Relaxed structures from a DFT study of Ti substituting for Al at the Σ5 (310)[001] symmetric tilt grain boundary in θ-CuAl2

They can include metastable forms and reference structures, such as a clean host or a free molecule. Learned potentials proposed many of the starting structures, and made any amorphous part.

A periodic cell (Al111Cu56Ti), relaxed in r2SCAN with the first 28 atoms held:
168
Lattice="9.5995 0 0 -2.3999 9.4891 0 0 0 26.7024" pbc="T T T"
Cu 1.197 1.057 0
Cu 3.603 1.057 0
Cu 5.996 1.057 0
Cu 8.403 1.057 0
Al 0 3.394 0
Al 4.8 3.394 0
Al 2.4 5.23 0
Al 7.2 5.23 0
Al 0 6.384 0
Al 4.8 6.384 0
Al 2.4 8.301 0
Al 7.2 8.301 0
Al 0 8.804 1.514
Al 4.8 8.804 1.514
Al 2.4 2.554 1.641
Al 7.2 2.554 1.641
Cu -1.173 4.744 1.987
Cu 1.174 4.744 1.987
Cu 3.627 4.744 1.987
Cu 5.973 4.744 1.987
Cu -1.173 4.744 24.716
Cu 1.174 4.744 24.716
Cu 3.627 4.744 24.716
Cu 5.973 4.744 24.716
Al 2.4 2.554 25.062
Al 7.2 2.554 25.062
Al 0 8.804 25.188
Al 4.8 8.804 25.188
Al -0.001 0.727 2.245
Al 4.801 0.733 2.247
Al 2.397 6.946 2.276
Al 7.2 6.945 2.276
Al -0.008 3.113 3.516
Al 4.794 3.118 3.523
Al -0.002 6.298 3.629
Al 4.798 6.301 3.618
Cu -1.199 8.561 3.791
Cu 1.191 8.563 3.79
Cu 3.6 8.559 3.786
Cu 5.992 8.561 3.789
Al 2.395 1.305 4.082
Al 7.194 1.309 4.077
Al 2.393 4.493 4.218
Al 7.197 4.493 4.213
Al 2.372 6.932 5.377
Al 7.196 6.927 5.378
Al -0.009 0.597 5.456
Al 4.793 0.593 5.454
Cu 1.185 2.832 5.737
Cu 3.584 2.826 5.743
Cu 5.988 2.831 5.741
Cu 8.389 2.832 5.739
Al -0.017 5.08 6.025
Al 4.779 5.066 6.004
Al 4.785 8.276 6.047
Al -0.017 8.262 6.059
Al 2.378 1.183 7.301
Al 7.176 1.191 7.288
Al 2.384 4.391 7.365
Al 7.175 4.406 7.352
Cu 3.568 6.637 7.593
Cu 5.978 6.643 7.598
Cu -1.229 6.646 7.657
Cu 1.179 6.635 7.658
Al 2.358 8.879 7.852
Al 7.187 8.892 7.851
Al -0.013 2.552 7.978
Al 4.766 2.554 7.983
Al -0.03 4.982 9.179
Al 4.769 4.996 9.153
Al 4.765 8.225 9.165
Al -0.031 8.128 9.332
Cu 5.961 0.916 9.527
Cu 8.367 0.922 9.534
Cu 1.173 0.869 9.571
Cu 3.572 0.862 9.564
Al 2.362 3.111 9.742
Al 7.176 3.143 9.726
Al 2.388 6.343 9.881
Al 7.154 6.347 9.881
Al -0.041 2.473 11.058
Al 4.776 2.472 11.119
Al 2.391 8.712 11.119
Al 7.14 8.716 11.127
Cu 3.521 4.635 11.329
Cu 6.012 4.638 11.33
Cu 1.184 4.675 11.4
Cu 8.352 4.678 11.399
Ti 4.766 6.983 11.552
Al 2.379 0.629 11.834
Al 7.16 0.629 11.814
Al -0.034 6.878 11.76
Al 7.001 3.112 13.345
Al 4.768 4.645 13.328
Al 2.369 6.11 13.287
Al 7.163 6.116 13.294
Al 4.758 1.148 13.379
Al -0.026 1.182 13.383
Al 2.526 3.116 13.36
Al -0.042 4.003 13.363
Cu -1.231 8.432 13.377
Cu 1.165 8.406 13.374
Cu 3.557 8.45 13.374
Cu 5.974 8.476 13.378
Al 2.383 0.688 14.884
Al 7.151 0.719 14.88
Al 4.766 6.942 14.944
Al -0.032 6.921 14.999
Cu 1.19 4.74 15.296
Cu 8.34 4.754 15.304
Cu 3.537 4.725 15.356
Cu 5.997 4.743 15.362
Al 4.774 2.549 15.592
Al 2.369 8.764 15.611
Al 7.164 8.774 15.611
Al -0.035 2.543 15.677
Al 2.367 6.355 16.861
Al 7.178 6.367 16.87
Al 2.372 3.178 16.961
Al 7.163 3.189 16.973
Cu 1.18 0.923 17.148
Cu 3.573 0.923 17.152
Cu 5.972 0.925 17.156
Cu 8.361 0.928 17.156
Al -0.025 8.179 17.432
Al 4.773 8.176 17.414
Al -0.033 4.994 17.551
Al 4.771 4.978 17.576
Al 4.784 2.548 18.737
Al -0.015 2.559 18.731
Al 2.371 8.89 18.827
Al 7.174 8.892 18.82
Cu 1.177 6.648 19.082
Cu -1.22 6.658 19.086
Cu 3.577 6.658 19.076
Cu 5.974 6.658 19.078
Al 2.384 4.404 19.346
Al 2.382 1.194 19.41
Al 7.179 1.2 19.412
Al 7.185 4.412 19.353
Al 4.787 8.284 20.648
Al -0.016 5.079 20.7
Al 4.781 5.077 20.692
Al -0.011 8.284 20.651
Cu 1.193 2.834 20.968
Cu 3.59 2.829 20.969
Cu 5.994 2.833 20.972
Cu 8.39 2.83 20.965
Al -0.001 0.596 21.241
Al 4.793 0.596 21.245
Al 2.387 6.935 21.319
Al 7.187 6.935 21.32
Al 2.399 4.499 22.486
Al 7.198 4.498 22.487
Al 2.396 1.306 22.627
Al 7.195 1.306 22.624
Cu -1.197 8.561 22.912
Cu 1.194 8.561 22.915
Cu 3.603 8.559 22.911
Cu 5.993 8.562 22.911
Al 0 6.301 23.082
Al 4.799 6.3 23.079
Al -0.002 3.119 23.181
Al 4.796 3.115 23.185
Al 2.399 6.946 24.428
Al 7.197 6.947 24.425
Al 0.002 0.728 24.455
Al 4.801 0.726 24.455

A periodic cell (Al111Cu56Ti), relaxed in r2SCAN with the first 28 atoms held:
168
Lattice="9.5995 0 0 -2.3999 9.4891 0 0 0 26.7024" pbc="T T T"
Cu 1.197 1.057 0
Cu 3.603 1.057 0
Cu 5.996 1.057 0
Cu 8.403 1.057 0
Al 0 3.394 0
Al 4.8 3.394 0
Al 2.4 5.23 0
Al 7.2 5.23 0
Al 0 6.384 0
Al 4.8 6.384 0
Al 2.4 8.301 0
Al 7.2 8.301 0
Al 0 8.804 1.514
Al 4.8 8.804 1.514
Al 2.4 2.554 1.641
Al 7.2 2.554 1.641
Cu -1.173 4.744 1.987
Cu 1.174 4.744 1.987
Cu 3.627 4.744 1.987
Cu 5.973 4.744 1.987
Cu -1.173 4.744 24.716
Cu 1.174 4.744 24.716
Cu 3.627 4.744 24.716
Cu 5.973 4.744 24.716
Al 2.4 2.554 25.062
Al 7.2 2.554 25.062
Al 0 8.804 25.188
Al 4.8 8.804 25.188
Al 0 0.733 2.242
Al 4.8 0.732 2.243
Al 2.4 6.948 2.271
Al 7.198 6.946 2.271
Al -0.003 3.115 3.514
Al 4.796 3.115 3.517
Al -0.002 6.304 3.615
Al 4.797 6.305 3.61
Cu -1.198 8.564 3.783
Cu 1.194 8.565 3.784
Cu 3.6 8.564 3.784
Cu 5.992 8.564 3.783
Al 2.401 1.308 4.069
Al 7.198 1.306 4.073
Al 2.399 4.492 4.21
Al 7.197 4.491 4.213
Al 2.387 6.937 5.364
Al 7.189 6.94 5.363
Al -0.005 0.595 5.452
Al 4.794 0.593 5.461
Cu 1.194 2.826 5.723
Cu 3.592 2.827 5.734
Cu 5.994 2.829 5.733
Cu 8.393 2.824 5.725
Al -0.013 5.077 5.985
Al 4.786 5.077 5.99
Al -0.01 8.293 6.044
Al 4.787 8.297 6.037
Al 2.389 1.197 7.295
Al 7.185 1.197 7.298
Al 2.374 4.424 7.313
Al 7.195 4.416 7.32
Cu -1.219 6.661 7.595
Cu 1.181 6.663 7.598
Cu 3.582 6.672 7.588
Cu 5.978 6.666 7.587
Al 2.384 8.897 7.891
Al 7.176 8.888 7.876
Al -0.013 2.54 7.963
Al 4.787 2.541 7.973
Al -0.021 4.995 9.104
Al 4.776 5.004 9.086
Al -0.024 8.171 9.265
Al 4.777 8.156 9.291
Cu 1.177 0.914 9.554
Cu 3.567 0.924 9.566
Cu 5.988 0.918 9.568
Cu 8.382 0.908 9.554
Al 2.355 3.184 9.681
Al 7.201 3.178 9.684
Al 2.37 6.383 9.8
Al 7.184 6.369 9.792
Al 4.777 2.551 11.023
Al -0.023 2.532 11.106
Al 7.167 8.726 11.096
Al 2.381 8.762 11.108
Cu 1.206 4.733 11.336
Cu 3.542 4.746 11.283
Cu 6.011 4.745 11.289
Cu 8.351 4.733 11.328
Al -0.007 6.926 11.693
Al 2.343 0.606 11.816
Al 7.209 0.624 11.818
Al 4.764 6.89 11.751
Al 7.269 3.078 13.339
Al 2.426 6.026 13.35
Al -0.02 1.149 13.355
Al 4.766 1.246 13.355
Al 2.27 3.064 13.384
Ti 4.765 4.079 13.353
Al -0.028 4.4 13.354
Al 7.111 6.01 13.354
Cu -1.241 8.357 13.352
Cu 1.184 8.429 13.354
Cu 5.983 8.4 13.353
Cu 3.564 8.462 13.354
Al 2.338 0.597 14.895
Al 7.204 0.624 14.887
Al -0.018 6.922 15.013
Al 4.76 6.889 14.954
Cu 1.192 4.734 15.377
Cu 3.529 4.748 15.416
Cu 5.999 4.743 15.421
Cu 8.337 4.73 15.374
Al -0.03 2.531 15.603
Al 7.163 8.729 15.609
Al 2.374 8.764 15.601
Al 4.768 2.553 15.684
Al 2.359 6.378 16.908
Al 7.175 6.369 16.913
Al 2.345 3.182 17.026
Al 7.19 3.176 17.026
Cu 3.56 0.925 17.141
Cu 5.982 0.915 17.137
Cu 1.169 0.913 17.151
Cu 8.373 0.906 17.153
Al -0.026 8.173 17.443
Al 4.774 8.155 17.414
Al -0.034 4.993 17.604
Al 4.763 5.001 17.622
Al -0.022 2.539 18.741
Al 4.782 2.538 18.732
Al 2.375 8.895 18.818
Al 7.169 8.886 18.83
Cu -1.226 6.661 19.109
Cu 1.174 6.66 19.109
Cu 3.574 6.671 19.116
Cu 5.971 6.665 19.119
Al 2.379 1.196 19.409
Al 7.176 1.194 19.409
Al 2.37 4.423 19.389
Al 7.19 4.417 19.387
Al -0.021 5.074 20.719
Al 4.778 5.076 20.715
Al -0.013 8.294 20.658
Al 4.783 8.295 20.669
Cu 1.189 2.827 20.979
Cu 3.586 2.824 20.968
Cu 5.989 2.828 20.972
Cu 8.387 2.822 20.979
Al 4.793 0.592 21.242
Al -0.008 0.594 21.252
Al 2.381 6.936 21.342
Al 7.186 6.94 21.341
Al 2.397 4.492 22.492
Al 7.195 4.493 22.49
Al 2.393 1.306 22.633
Al 7.189 1.303 22.631
Cu -1.199 8.562 22.918
Cu 1.193 8.566 22.921
Cu 3.599 8.562 22.92
Cu 5.991 8.563 22.924
Al 0 6.304 23.088
Al 4.799 6.305 23.092
Al -0.004 3.117 23.188
Al 4.794 3.117 23.185
Al 2.397 6.946 24.432
Al 7.198 6.946 24.433
Al 0.002 0.73 24.46
Al 4.802 0.732 24.459

A slab (Al111Cu56Ti), relaxed in r2SCAN with the first 28 atoms held:
168
Lattice="9.5995 0 0 -2.3999 9.4891 0 0 0 38.23" pbc="T T F"
Cu -1.171 4.779 16.171
Cu 1.175 4.779 16.171
Cu 3.628 4.779 16.171
Cu 5.974 4.779 16.171
Al 2.402 2.585 16.505
Al 7.201 2.585 16.505
Al 0.002 8.845 16.641
Al 4.801 8.845 16.641
Al 0.002 6.408 18.136
Al 4.801 6.408 18.136
Cu 1.198 1.093 18.152
Cu 3.605 1.093 18.152
Cu 5.998 1.093 18.152
Cu 8.405 1.093 18.152
Al 0.002 3.423 18.158
Al 4.801 3.423 18.158
Al 2.402 5.254 18.166
Al 7.201 5.254 18.166
Al 2.402 8.339 18.163
Al 7.201 8.339 18.163
Al 0.002 8.835 19.67
Al 4.801 8.835 19.67
Al 2.402 2.576 19.808
Al 7.201 2.576 19.808
Cu -1.171 4.767 20.154
Cu 1.176 4.767 20.154
Cu 3.628 4.767 20.154
Cu 5.975 4.767 20.154
Al 2.413 0.143 6.518
Al 7.213 0.14 6.518
Al 0.009 6.916 6.59
Al 4.811 6.915 6.59
Cu -1.178 4.747 6.79
Cu 1.202 4.749 6.789
Cu 3.622 4.748 6.792
Cu 6.002 4.748 6.788
Al 2.414 8.763 7.14
Al 7.214 8.762 7.14
Al 0.012 2.616 7.181
Al 4.81 2.617 7.182
Al 2.409 3.214 8.348
Al 7.21 3.214 8.347
Al 2.413 6.342 8.287
Al 7.213 6.34 8.287
Cu 1.215 0.978 8.628
Cu 3.605 0.978 8.628
Cu 6.015 0.979 8.627
Cu 8.405 0.978 8.627
Al 0.016 5.065 9.021
Al 4.817 5.065 9.021
Al 0.012 8.247 8.976
Al 4.811 8.247 8.976
Al 0.005 2.605 10.166
Al 4.804 2.604 10.166
Al 2.411 8.93 10.275
Al 7.21 8.931 10.277
Cu -1.19 6.697 10.547
Cu 1.217 6.697 10.547
Cu 3.61 6.697 10.547
Cu 6.017 6.698 10.547
Al 2.412 4.45 10.759
Al 7.212 4.451 10.757
Al 2.407 1.226 10.88
Al 7.206 1.226 10.879
Al 0.008 5.127 12.143
Al 4.807 5.127 12.143
Al 0.009 8.323 12.115
Al 4.808 8.324 12.114
Cu 1.206 2.885 12.4
Cu 3.603 2.886 12.404
Cu 6.006 2.886 12.399
Cu 8.402 2.886 12.403
Al 0.004 0.638 12.69
Al 4.803 0.638 12.687
Al 2.412 6.974 12.777
Al 7.211 6.974 12.778
Al 2.4 4.54 13.942
Al 7.199 4.54 13.943
Al 2.402 1.35 14.064
Al 7.202 1.351 14.064
Cu -1.194 8.602 14.37
Cu 1.201 8.6 14.368
Cu 3.606 8.602 14.368
Cu 6 8.601 14.367
Al 0.002 6.339 14.54
Al 4.803 6.339 14.541
Al 0.003 3.156 14.627
Al 4.804 3.156 14.627
Al -0.002 0.771 15.909
Al 4.8 0.771 15.908
Al 2.402 6.984 15.894
Al 7.201 6.985 15.893
Al -0.001 0.753 20.408
Al 4.802 0.758 20.406
Al 2.403 6.972 20.433
Al 7.199 6.973 20.432
Al 0.003 3.142 21.685
Al 4.804 3.143 21.684
Al 0.002 6.327 21.784
Al 4.8 6.324 21.785
Cu -1.195 8.581 21.948
Cu 1.2 8.586 21.946
Cu 3.607 8.59 21.951
Cu 5.996 8.584 21.959
Al 2.398 1.329 22.247
Al 7.202 1.335 22.241
Al 2.4 4.529 22.38
Al 7.198 4.529 22.385
Al 2.412 6.963 23.545
Al 0.006 0.613 23.634
Al 4.801 0.624 23.623
Al 7.203 6.957 23.561
Cu 1.202 2.86 23.903
Cu 3.602 2.867 23.895
Cu 6.006 2.861 23.904
Cu 8.396 2.856 23.904
Al 0 5.101 24.172
Al 4.804 5.113 24.176
Al 0.001 8.298 24.2
Al 4.804 8.318 24.224
Al 2.406 1.213 25.425
Al 7.202 1.226 25.475
Al 2.406 4.433 25.532
Al 7.203 4.42 25.557
Cu -1.19 6.676 25.803
Cu 1.204 6.684 25.776
Cu 3.607 6.686 25.786
Cu 6.004 6.675 25.805
Al 2.423 8.92 26.042
Al 0.006 2.583 26.137
Al 4.797 2.591 26.13
Al 7.185 8.914 26.056
Al 0.001 5.014 27.309
Al 4.805 5.031 27.316
Al 0.016 8.22 27.445
Al 4.799 8.229 27.458
Cu 3.61 0.955 27.649
Cu 1.206 0.945 27.663
Cu 6.009 0.987 27.728
Cu 8.395 0.981 27.733
Al 2.4 3.19 27.921
Al 7.2 3.213 27.966
Al 2.405 6.369 28.011
Al 7.2 6.379 28.034
Al 2.428 8.782 29.184
Al 7.184 8.803 29.194
Al 0.025 2.548 29.266
Al 4.776 2.525 29.284
Cu 3.604 4.737 29.514
Cu 1.203 4.75 29.508
Cu -1.197 4.77 29.564
Cu 5.986 4.756 29.564
Al 2.426 0.489 29.894
Al 0.037 6.947 29.857
Al 4.749 6.958 29.889
Al 7.18 0.727 30.072
Ti 2.396 2.911 31.039
Al 7.184 6.352 31.066
Al 7.208 3.22 31.202
Al 2.409 6.041 31.317
Cu 1.239 8.343 31.434
Cu -1.204 8.473 31.433
Cu 3.567 8.454 31.42
Cu 6.015 8.532 31.404
Al 4.667 1.139 31.621
Al 0.071 1.218 31.621
Al 0.064 4.039 31.689
Al 4.743 4.002 31.701

A slab (Al111Cu56Ti), relaxed in r2SCAN with the first 28 atoms held:
168
Lattice="9.5995 0 0 -2.3999 9.4891 0 0 0 38.23" pbc="T T F"
Cu -1.171 4.779 16.171
Cu 1.175 4.779 16.171
Cu 3.628 4.779 16.171
Cu 5.974 4.779 16.171
Al 2.402 2.585 16.505
Al 7.201 2.585 16.505
Al 0.002 8.845 16.641
Al 4.801 8.845 16.641
Al 0.002 6.408 18.136
Al 4.801 6.408 18.136
Cu 1.198 1.093 18.152
Cu 3.605 1.093 18.152
Cu 5.998 1.093 18.152
Cu 8.405 1.093 18.152
Al 0.002 3.423 18.158
Al 4.801 3.423 18.158
Al 2.402 5.254 18.166
Al 7.201 5.254 18.166
Al 2.402 8.339 18.163
Al 7.201 8.339 18.163
Al 0.002 8.835 19.67
Al 4.801 8.835 19.67
Al 2.402 2.576 19.808
Al 7.201 2.576 19.808
Cu -1.171 4.767 20.154
Cu 1.176 4.767 20.154
Cu 3.628 4.767 20.154
Cu 5.975 4.767 20.154
Al 2.411 0.142 6.518
Al 7.211 0.144 6.518
Al 0.009 6.918 6.592
Al 4.81 6.919 6.592
Cu -1.178 4.75 6.793
Cu 1.202 4.751 6.79
Cu 3.621 4.751 6.793
Cu 6.002 4.751 6.79
Al 2.413 8.764 7.141
Al 7.212 8.764 7.14
Al 0.011 2.619 7.185
Al 4.81 2.619 7.185
Al 2.409 3.215 8.348
Al 7.208 3.215 8.348
Al 2.413 6.344 8.288
Al 7.213 6.344 8.288
Cu 1.214 0.98 8.627
Cu 3.604 0.98 8.627
Cu 6.014 0.98 8.628
Cu 8.404 0.98 8.628
Al 0.016 5.065 9.023
Al 4.816 5.066 9.022
Al 0.01 8.249 8.977
Al 4.811 8.25 8.977
Al 0.004 2.603 10.167
Al 4.803 2.604 10.166
Al 2.41 8.931 10.275
Al 7.21 8.931 10.275
Cu -1.19 6.698 10.547
Cu 1.216 6.699 10.548
Cu 3.61 6.698 10.547
Cu 6.016 6.699 10.548
Al 2.411 4.452 10.759
Al 7.211 4.452 10.759
Al 2.406 1.225 10.88
Al 7.205 1.225 10.88
Al 0.007 5.128 12.143
Al 4.806 5.128 12.143
Al 0.008 8.324 12.116
Al 4.808 8.324 12.116
Cu 1.205 2.885 12.4
Cu 3.602 2.886 12.403
Cu 6.005 2.886 12.399
Cu 8.401 2.886 12.403
Al 0.003 0.637 12.688
Al 4.802 0.637 12.687
Al 2.411 6.975 12.778
Al 7.211 6.975 12.778
Al 2.399 4.54 13.942
Al 7.199 4.54 13.942
Al 2.402 1.351 14.063
Al 7.201 1.351 14.064
Cu -1.194 8.602 14.37
Cu 1.201 8.601 14.368
Cu 3.605 8.603 14.368
Cu 6 8.601 14.368
Al 0.002 6.339 14.539
Al 4.802 6.339 14.54
Al 0.003 3.156 14.627
Al 4.803 3.157 14.627
Al 0 0.771 15.909
Al 4.8 0.771 15.908
Al 2.402 6.984 15.891
Al 7.2 6.984 15.893
Al 0.001 0.757 20.405
Al 4.801 0.761 20.408
Al 2.4 6.971 20.428
Al 7.203 6.974 20.435
Al 0.002 3.139 21.68
Al 4.804 3.145 21.694
Al 0.004 6.324 21.786
Al 4.8 6.321 21.787
Cu 1.198 8.585 21.947
Cu 3.606 8.581 21.941
Cu -1.193 8.589 21.953
Cu 5.998 8.586 21.952
Al 2.405 1.336 22.245
Al 7.198 1.333 22.251
Al 2.404 4.53 22.383
Al 7.195 4.534 22.387
Al 0.003 0.634 23.618
Al 4.804 0.622 23.617
Al 2.408 6.96 23.553
Al 7.206 6.962 23.554
Cu 1.205 2.871 23.89
Cu 3.603 2.863 23.917
Cu 6.002 2.865 23.924
Cu 8.4 2.876 23.891
Al 0 5.112 24.191
Al 4.802 5.108 24.184
Al 0.004 8.308 24.207
Al 4.799 8.305 24.204
Al 2.402 1.218 25.433
Al 7.213 1.214 25.428
Al 2.394 4.421 25.554
Al 7.215 4.432 25.566
Cu -1.19 6.703 25.798
Cu 1.205 6.681 25.794
Cu 3.604 6.673 25.79
Cu 6.002 6.69 25.788
Al 2.401 8.915 26.023
Al 7.21 8.933 26.048
Al 0.006 2.625 26.125
Al 4.804 2.582 26.175
Al 0.003 5.049 27.327
Al 4.808 5.01 27.311
Al 4.808 8.256 27.398
Al 0.008 8.239 27.454
Cu 3.599 0.95 27.655
Cu 1.216 1.003 27.67
Cu 6.017 0.96 27.658
Cu 8.401 1.012 27.665
Al 2.461 3.214 27.969
Al 7.148 3.224 27.986
Al 2.397 6.495 28.04
Al 7.211 6.468 28.02
Al 0.005 2.618 29.179
Al 7.197 8.905 29.192
Al 2.416 8.928 29.277
Ti 4.808 2.448 29.492
Cu 3.605 4.864 29.481
Cu 5.997 4.878 29.497
Cu -1.202 4.843 29.569
Cu 1.202 4.835 29.552
Al 4.776 7.086 29.839
Al 0.02 7.007 29.944
Al 2.453 0.719 29.971
Al 7.157 0.787 29.979
Al 2.517 3.221 31.052
Al 7.076 3.272 31.09
Al 7.134 6.414 31.143
Al 2.456 6.28 31.214
Cu -1.208 8.579 31.398
Cu 5.998 8.639 31.383
Cu 1.218 8.447 31.522
Cu 3.602 8.51 31.511
Al 0.026 1.261 31.574
Al 0.009 3.931 31.633
Al 4.788 4.682 31.723
Al 4.747 1.129 31.77

A slab (Al111Cu56Ti), relaxed in r2SCAN with the first 28 atoms held:
168
Lattice="9.5995 0 0 -2.3999 9.4891 0 0 0 38.23" pbc="T T F"
Cu -1.171 4.779 16.171
Cu 1.175 4.779 16.171
Cu 3.628 4.779 16.171
Cu 5.974 4.779 16.171
Al 2.402 2.585 16.505
Al 7.201 2.585 16.505
Al 0.002 8.845 16.641
Al 4.801 8.845 16.641
Al 0.002 6.408 18.136
Al 4.801 6.408 18.136
Cu 1.198 1.093 18.152
Cu 3.605 1.093 18.152
Cu 5.998 1.093 18.152
Cu 8.405 1.093 18.152
Al 0.002 3.423 18.158
Al 4.801 3.423 18.158
Al 2.402 5.254 18.166
Al 7.201 5.254 18.166
Al 2.402 8.339 18.163
Al 7.201 8.339 18.163
Al 0.002 8.835 19.67
Al 4.801 8.835 19.67
Al 2.402 2.576 19.808
Al 7.201 2.576 19.808
Cu -1.171 4.767 20.154
Cu 1.176 4.767 20.154
Cu 3.628 4.767 20.154
Cu 5.975 4.767 20.154
Al 7.163 2.089 6.287
Al 3.304 9.302 6.506
Al -0.22 6.78 6.604
Al 4.91 6.832 6.591
Al 0.514 9.313 6.559
Cu 8.344 4.534 6.745
Cu 5.95 4.482 6.808
Cu 1.186 4.809 6.813
Cu 3.553 4.796 6.795
Al 4.584 2.435 6.908
Al 0.092 2.574 7.119
Al 7.311 8.69 7.091
Ti 2.37 7.134 7.959
Al 2.409 3.214 8.327
Al 7.17 6.213 8.266
Cu 1.261 0.924 8.538
Cu 8.423 0.945 8.512
Al 7.215 3.27 8.646
Cu 3.658 0.912 8.656
Cu 6.036 1.034 8.658
Al 4.651 5.188 8.943
Al 4.815 8.244 8.891
Al 0.091 5.105 8.978
Al -0.037 8.189 8.983
Al 0.043 2.577 10.131
Al 4.793 2.664 10.138
Al 7.188 8.921 10.217
Al 2.431 8.943 10.32
Cu 1.208 6.71 10.539
Cu 3.578 6.734 10.537
Cu 5.996 6.708 10.534
Cu -1.209 6.674 10.563
Al 2.402 4.477 10.718
Al 2.414 1.214 10.856
Al 7.211 1.249 10.862
Al 7.192 4.52 10.91
Al 4.766 5.156 12.139
Al -0.002 8.31 12.12
Al 4.794 8.326 12.108
Al 0.031 5.134 12.155
Cu 1.208 2.879 12.377
Cu 3.598 2.893 12.377
Cu 5.995 2.894 12.424
Cu 8.411 2.877 12.4
Al 0.005 0.623 12.631
Al 4.8 0.658 12.717
Al 2.403 6.986 12.782
Al 7.192 6.966 12.785
Al 2.397 4.542 13.93
Al 7.201 4.532 13.952
Al 2.393 1.354 14.05
Al 7.203 1.36 14.067
Cu 5.996 8.613 14.349
Cu -1.2 8.606 14.357
Cu 1.195 8.61 14.378
Cu 3.603 8.61 14.378
Al 0 6.344 14.548
Al 4.8 6.346 14.543
Al 0.01 3.157 14.622
Al 4.796 3.163 14.624
Al -0.004 0.77 15.909
Al 4.796 0.774 15.912
Al 2.397 6.985 15.895
Al 7.197 6.985 15.884
Al 4.799 0.746 20.408
Al 0 0.751 20.407
Al 2.398 6.973 20.435
Al 7.199 6.97 20.434
Al 0.006 3.141 21.678
Al 4.805 3.139 21.676
Al 0.002 6.32 21.794
Al 4.8 6.321 21.79
Cu -1.195 8.58 21.954
Cu 1.198 8.58 21.959
Cu 3.606 8.581 21.956
Cu 5.999 8.582 21.956
Al 2.404 1.326 22.244
Al 7.202 1.329 22.242
Al 2.4 4.531 22.381
Al 7.201 4.532 22.381
Al 0.005 0.617 23.631
Al 4.804 0.618 23.63
Al 2.408 6.955 23.565
Al 7.208 6.955 23.565
Cu 1.207 2.86 23.893
Cu 3.604 2.864 23.892
Cu 6.007 2.861 23.893
Cu 8.403 2.864 23.893
Al 0.007 5.108 24.186
Al 4.805 5.11 24.183
Al 0.004 8.3 24.218
Al 4.803 8.3 24.218
Al 2.409 1.22 25.434
Al 7.209 1.221 25.435
Al 2.407 4.426 25.535
Al 7.207 4.427 25.536
Cu -1.19 6.677 25.813
Cu 1.208 6.676 25.811
Cu 3.61 6.677 25.814
Cu 6.007 6.676 25.809
Al 0.008 2.603 26.123
Al 4.807 2.603 26.123
Al 2.409 8.916 26.051
Al 7.208 8.915 26.052
Al 0.01 5.015 27.339
Al 4.81 5.014 27.339
Al 0.012 8.231 27.451
Al 4.813 8.231 27.453
Cu 1.214 0.978 27.672
Cu 3.606 0.979 27.671
Cu 6.014 0.979 27.673
Cu 8.406 0.979 27.671
Al 2.407 3.213 27.942
Al 7.206 3.213 27.944
Al 2.407 6.379 28.048
Al 7.207 6.379 28.048
Al 0.007 2.527 29.246
Al 4.806 2.527 29.248
Al 2.412 8.838 29.192
Al 7.211 8.838 29.192
Cu -1.187 4.749 29.589
Cu 1.203 4.749 29.587
Cu 3.612 4.749 29.589
Cu 6.003 4.75 29.588
Al 2.409 0.632 29.932
Al 7.209 0.631 29.933
Al 0.006 6.984 29.865
Al 4.806 6.984 29.867
Al 2.406 6.388 31.03
Al 7.206 6.388 31.032
Al 2.412 3.051 31.089
Al 7.212 3.052 31.088
Cu -1.203 8.521 31.422
Cu 1.217 8.521 31.421
Cu 3.596 8.521 31.422
Cu 6.018 8.52 31.422
Al 0.006 1.199 31.632
Al 4.804 1.199 31.634
Al 0.013 3.916 31.704
Al 4.813 3.916 31.704
